Relaxed structures: P42/mnm ZnF2(101) on I-42d CaGeN2(100)

3 cells of ZnF2(101) on 2 of CaGeN2(100), with [10-1] along [010]; the film is strained by +0.6% and −3.5% in the plane and +1.6% along its normal. The learned potential PET-MAD placed the film on the substrate, for up to three pairs of terminations. DFT then relaxed up to 6 Å on each side of the interface, with the rest of the substrate held and the rest of the film rigid, and the same atoms of each slab alone.

The interface (28 Ca, 84 F, 28 Ge, 56 N and 42 Zn atoms), relaxed in r2SCAN+rVV10:
238
Lattice="5.4352 0 0 0 14.1338 0 0 0 50.4" pbc="T T F"
N 3.27 0.065 6.894
N 1.674 2.83 6.913
N 3.27 7.132 6.894
N 1.674 9.897 6.913
Ca 2.936 5.045 7.63
Ca 2.936 12.112 7.63
Ca 5.422 0.143 7.696
Ge 2.791 1.562 7.729
Ca 5.422 7.21 7.696
Ge 2.791 8.629 7.729
Ge 0.416 3.284 8.069
Ge 0.416 10.351 8.069
N 4.254 2.614 8.553
N 4.254 9.681 8.553
N 0.994 4.641 9.112
N 0.994 11.708 9.112
N 1.845 1.238 9.348
N 1.845 8.305 9.348
N 4.075 6.224 9.598
N 4.075 13.291 9.598
Ge 2.692 0.031 10.517
Ca 2.703 3.447 10.46
Ge 5.404 5.347 10.54
Ge 2.692 7.098 10.517
Ca 2.703 10.514 10.46
Ge 5.404 12.414 10.54
Ca 5.397 1.644 10.636
Ca 5.397 8.711 10.636
N 1.315 6.245 11.453
N 1.315 13.311 11.453
N 4.502 4.351 11.84
N 4.502 11.418 11.84
N 3.622 0.808 11.947
N 3.622 7.875 11.947
N 1.359 2.65 12.32
N 1.359 9.717 12.32
Ca 0 0 13.249
Ge 2.718 1.767 13.249
Ge 0 3.533 13.249
Ca 2.718 5.3 13.249
Ca 0 7.067 13.249
Ge 2.718 8.834 13.249
Ge 0 10.6 13.249
Ca 2.718 12.367 13.249
N 4.076 2.65 14.177
N 4.076 9.717 14.177
N 1.789 0.883 14.607
N 0.928 4.417 14.607
N 1.789 7.95 14.607
N 0.928 11.484 14.607
N 4.076 6.184 15.038
N 4.076 13.25 15.038
Ge 2.718 0 15.966
Ca 0 1.767 15.966
Ca 2.718 3.533 15.966
Ge 0 5.3 15.966
Ge 2.718 7.067 15.966
Ca 0 8.834 15.966
Ca 2.718 10.6 15.966
Ge 0 12.367 15.966
N 1.359 6.184 16.895
N 1.359 13.25 16.895
N 3.646 0.883 17.325
N 4.507 4.417 17.325
N 3.646 7.95 17.325
N 4.507 11.484 17.325
N 1.359 2.65 17.755
N 1.359 9.717 17.755
Ca 0 0 18.684
Ge 2.718 1.767 18.684
Ge 0 3.533 18.684
Ca 2.718 5.3 18.684
Ca 0 7.067 18.684
Ge 2.718 8.834 18.684
Ge 0 10.6 18.684
Ca 2.718 12.367 18.684
N 4.076 2.65 19.612
N 4.076 9.717 19.612
N 1.738 0.958 20.042
N 0.892 4.471 20.05
N 0.912 11.539 20.002
N 1.781 7.992 20.073
N 4.037 13.385 20.412
N 4.059 6.288 20.541
Ge 5.363 12.428 21.299
Ge 2.626 0.009 21.381
Ca 5.348 1.651 21.41
Ca 2.623 3.32 21.368
Ge 5.359 5.286 21.436
Ca 5.335 8.587 21.373
Ca 2.593 10.404 21.393
Ge 2.645 7.083 21.48
N 1.21 13.322 22.289
N 1.223 6.261 22.39
N 4.346 11.543 22.56
N 3.493 1.014 22.673
N 4.329 4.291 22.672
N 3.556 8.102 22.801
N 1.129 9.545 23.308
N 1.33 2.87 23.372
Ge 5.149 10.557 23.825
Ge 5.157 3.386 24.024
Ca 2.442 5.082 24.131
Ca 2.543 12.374 24.147
Ge 2.529 1.639 24.154
Ge 2.661 8.867 24.248
Ca 0.043 7.32 24.338
Ca 5.165 14.058 24.299
N 3.774 10.182 24.935
N 4.005 2.4 25.029
F 0.135 5.093 25.016
F 0.589 11.78 24.965
N 1.789 0.281 25.054
N 2.153 7.672 25.529
F 3.968 12.883 25.895
F 2.667 4.887 26.245
F 0.787 2.986 26.336
F 4.993 7.807 26.434
Zn 4.167 11.053 26.69
Zn 1.76 0.086 26.894
Zn 4.388 2.177 26.894
Zn 3.329 6.813 26.943
Zn 1.332 8.749 26.976
Zn 0.888 4.63 27.254
F 0.447 10.487 27.45
F 4.544 5.383 27.789
F 3.005 9.96 27.759
F 3.197 0.926 27.913
F 0.326 0.979 27.89
F 1.575 6.288 27.994
F 1.781 12.906 28.461
F 4.426 12.343 28.616
F 4.504 3.063 28.711
F 1.756 3.605 28.802
F 4.086 7.6 28.84
F 1.345 8.54 28.956
Zn 0.575 11.523 29.423
Zn 3.354 4.518 29.531
Zn 3.339 13.784 29.513
Zn 0.616 2.062 29.576
Zn 0.431 6.887 29.556
Zn 3.21 9.192 29.593
F 4.889 10.095 30.312
F 2.181 10.731 30.295
F 4.876 0.641 30.367
F 2.173 1.104 30.366
F 4.972 5.35 30.372
F 2.227 5.894 30.39
F 0.656 3 31.375
F 3.369 3.548 31.375
F 0.656 7.711 31.375
F 3.369 8.259 31.375
F 0.656 12.422 31.375
F 3.369 12.97 31.375
Zn 2.264 2.095 32.176
Zn 4.981 4.452 32.178
Zn 2.264 6.806 32.176
Zn 4.981 9.163 32.178
Zn 2.264 11.517 32.176
Zn 4.981 13.874 32.178
F 1.155 0.646 32.982
F 3.87 1.192 32.977
F 1.155 5.357 32.982
F 3.87 5.903 32.977
F 1.155 10.069 32.982
F 3.87 10.614 32.977
F 2.336 3 34.021
F 5.049 3.548 34.021
F 2.336 7.711 34.021
F 5.049 8.259 34.021
F 2.336 12.422 34.021
F 5.049 12.97 34.021
Zn 3.943 2.095 34.822
Zn 1.226 4.452 34.823
Zn 3.943 6.806 34.822
Zn 1.226 9.163 34.823
Zn 3.943 11.517 34.822
Zn 1.226 13.874 34.823
F 2.835 0.646 35.628
F 0.115 1.192 35.623
F 2.835 5.357 35.628
F 0.115 5.903 35.623
F 2.835 10.069 35.628
F 0.115 10.614 35.623
F 4.016 3 36.667
F 1.293 3.548 36.667
F 4.016 7.711 36.667
F 1.293 8.259 36.667
F 4.016 12.422 36.667
F 1.293 12.97 36.667
Zn 0.188 2.095 37.467
Zn 2.905 4.452 37.469
Zn 0.188 6.806 37.467
Zn 2.905 9.163 37.469
Zn 0.188 11.517 37.467
Zn 2.905 13.874 37.469
F 4.515 0.646 38.274
F 1.794 1.192 38.269
F 4.515 5.357 38.274
F 1.794 5.903 38.269
F 4.515 10.069 38.274
F 1.794 10.614 38.269
F 0.234 2.975 39.324
F 2.956 3.57 39.322
F 0.234 7.686 39.324
F 2.956 8.282 39.322
F 0.234 12.397 39.324
F 2.956 12.993 39.322
Zn 1.864 2.125 40.119
Zn 4.584 4.422 40.12
Zn 1.864 6.836 40.119
Zn 4.584 9.133 40.12
Zn 1.864 11.547 40.119
Zn 4.584 13.844 40.12
F 0.805 0.605 40.822
F 3.519 1.23 40.821
F 0.805 5.316 40.822
F 3.519 5.942 40.821
F 0.805 10.027 40.822
F 3.519 10.653 40.821
F 1.966 2.974 42.022
F 4.683 3.57 42.022
F 1.966 7.685 42.022
F 4.683 8.281 42.022
F 1.966 12.397 42.022
F 4.683 12.992 42.022
Zn 3.621 1.961 42.696
Zn 0.902 4.581 42.695
Zn 3.621 6.672 42.696
Zn 0.902 9.292 42.695
Zn 3.621 11.383 42.696
Zn 0.902 14.004 42.695
F 2.477 0.605 43.487
F 5.194 1.227 43.49
F 2.477 5.317 43.487
F 5.194 5.938 43.49
F 2.477 10.028 43.487
F 5.194 10.649 43.49

The strained slab of P42/mnm ZnF2(101) alone (84 F and 42 Zn atoms), relaxed in r2SCAN+rVV10:
126
Lattice="5.4352 0 0 0 14.1338 0 0 0 30.72" pbc="T T F"
F 2.703 2.954 6.696
F 5.419 3.572 6.698
F 2.704 7.669 6.695
F 5.419 8.282 6.697
F 2.705 12.377 6.693
F 5.418 12.995 6.698
Zn 4.275 2.216 7.489
Zn 1.558 4.308 7.486
Zn 4.275 6.929 7.49
Zn 1.559 9.022 7.485
Zn 4.276 11.639 7.488
Zn 1.56 13.731 7.485
F 3.217 0.608 8.16
F 0.496 1.204 8.161
F 3.216 5.32 8.161
F 0.496 5.916 8.161
F 3.216 10.032 8.161
F 0.496 10.627 8.16
F 4.381 2.95 9.363
F 1.663 3.572 9.36
F 4.38 7.66 9.364
F 1.663 8.285 9.36
F 4.381 12.373 9.363
F 1.663 12.995 9.359
Zn 0.599 2.055 10.063
Zn 3.317 4.469 10.063
Zn 0.599 6.766 10.063
Zn 3.317 9.181 10.063
Zn 0.599 11.478 10.063
Zn 3.317 13.891 10.063
F 4.949 0.605 10.86
F 2.229 1.203 10.858
F 4.949 5.317 10.859
F 2.229 5.914 10.858
F 4.949 10.028 10.859
F 2.228 10.624 10.858
F 0.671 2.988 11.912
F 3.383 3.536 11.912
F 0.671 7.699 11.912
F 3.383 8.247 11.912
F 0.671 12.411 11.912
F 3.383 12.959 11.912
Zn 2.278 2.083 12.713
Zn 4.996 4.44 12.714
Zn 2.278 6.794 12.713
Zn 4.996 9.151 12.714
Zn 2.278 11.506 12.713
Zn 4.996 13.862 12.714
F 1.17 0.635 13.519
F 3.885 1.18 13.514
F 1.17 5.346 13.519
F 3.885 5.892 13.514
F 1.17 10.057 13.519
F 3.885 10.603 13.514
F 2.351 2.988 14.558
F 5.063 3.536 14.558
F 2.351 7.699 14.558
F 5.063 8.247 14.558
F 2.351 12.411 14.558
F 5.063 12.959 14.558
Zn 3.958 2.083 15.358
Zn 1.24 4.44 15.36
Zn 3.958 6.794 15.358
Zn 1.24 9.151 15.36
Zn 3.958 11.506 15.358
Zn 1.24 13.862 15.36
F 2.85 0.635 16.165
F 0.129 1.18 16.16
F 2.85 5.346 16.165
F 0.129 5.892 16.16
F 2.85 10.057 16.165
F 0.129 10.603 16.16
F 4.03 2.988 17.204
F 1.308 3.536 17.204
F 4.03 7.699 17.204
F 1.308 8.247 17.204
F 4.03 12.411 17.204
F 1.308 12.959 17.204
Zn 0.203 2.083 18.004
Zn 2.92 4.44 18.006
Zn 0.203 6.794 18.004
Zn 2.92 9.151 18.006
Zn 0.203 11.506 18.004
Zn 2.92 13.862 18.006
F 4.53 0.635 18.811
F 1.809 1.18 18.806
F 4.53 5.346 18.811
F 1.809 5.892 18.806
F 4.53 10.057 18.811
F 1.809 10.603 18.806
F 0.249 2.963 19.861
F 2.971 3.559 19.859
F 0.249 7.674 19.861
F 2.971 8.27 19.859
F 0.249 12.385 19.861
F 2.971 12.981 19.859
Zn 1.879 2.113 20.656
Zn 4.599 4.41 20.657
Zn 1.879 6.825 20.656
Zn 4.599 9.122 20.657
Zn 1.879 11.536 20.656
Zn 4.599 13.833 20.657
F 0.819 0.593 21.359
F 3.534 1.219 21.358
F 0.819 5.304 21.359
F 3.534 5.93 21.358
F 0.819 10.016 21.359
F 3.534 10.641 21.358
F 1.981 2.962 22.559
F 4.698 3.558 22.559
F 1.981 7.674 22.559
F 4.698 8.269 22.559
F 1.981 12.385 22.559
F 4.698 12.981 22.559
Zn 3.636 1.949 23.233
Zn 0.917 4.569 23.232
Zn 3.636 6.66 23.233
Zn 0.917 9.281 23.232
Zn 3.636 11.372 23.233
Zn 0.917 13.992 23.232
F 2.492 0.594 24.024
F 5.209 1.215 24.027
F 2.492 5.305 24.024
F 5.209 5.926 24.027
F 2.492 10.016 24.024
F 5.209 10.638 24.027
